Relaxed crystal structures

Ba2Ni2Ga (P-3m1), relaxed in r2SCAN+rVV10:
{"group": "P-3m1", "cell": {"a": 4.212, "c": 9.203}, "sites": [["Ba", "2d", "1/3", "2/3", 0.2785], ["Ni", "2d", "1/3", "2/3", 0.9598], ["Ga", "1a", 0, 0, 0]]}

Ba2Ni2Ga (R-3m), relaxed in optB86b-vdW:
{"group": "R-3m", "cell": {"a": 4.193, "c": 28.22}, "sites": [["Ba", "6c", 0, 0, 0.4244], ["Ni", "6c", 0, 0, 0.3176], ["Ga", "3a", 0, 0, 0]]}

In3Te4 (R-3m), relaxed in r2SCAN+rVV10:
{"group": "R-3m", "cell": {"a": 4.438, "c": 43.585}, "sites": [["In", "3a", 0, 0, 0], ["In", "6c", 0, 0, 0.4346], ["Te", "6c", 0, 0, 0.3712], ["Te", "6c", 0, 0, 0.2028]]}

MgIn2Te4 (R-3m), relaxed in r2SCAN+rVV10:
{"group": "R-3m", "cell": {"a": 4.238, "c": 40.471}, "sites": [["Mg", "3a", 0, 0, 0], ["In", "6c", 0, 0, 0.4247], ["Te", "6c", 0, 0, 0.1281], ["Te", "6c", 0, 0, 0.2916]]}

Y3H2 (P-3m1), relaxed in r2SCAN+rVV10:
{"group": "P-3m1", "cell": {"a": 3.641, "c": 9.095}, "sites": [["Y", "1a", 0, 0, 0], ["Y", "2d", "1/3", "2/3", 0.3364], ["H", "2d", "1/3", "2/3", 0.5796]]}
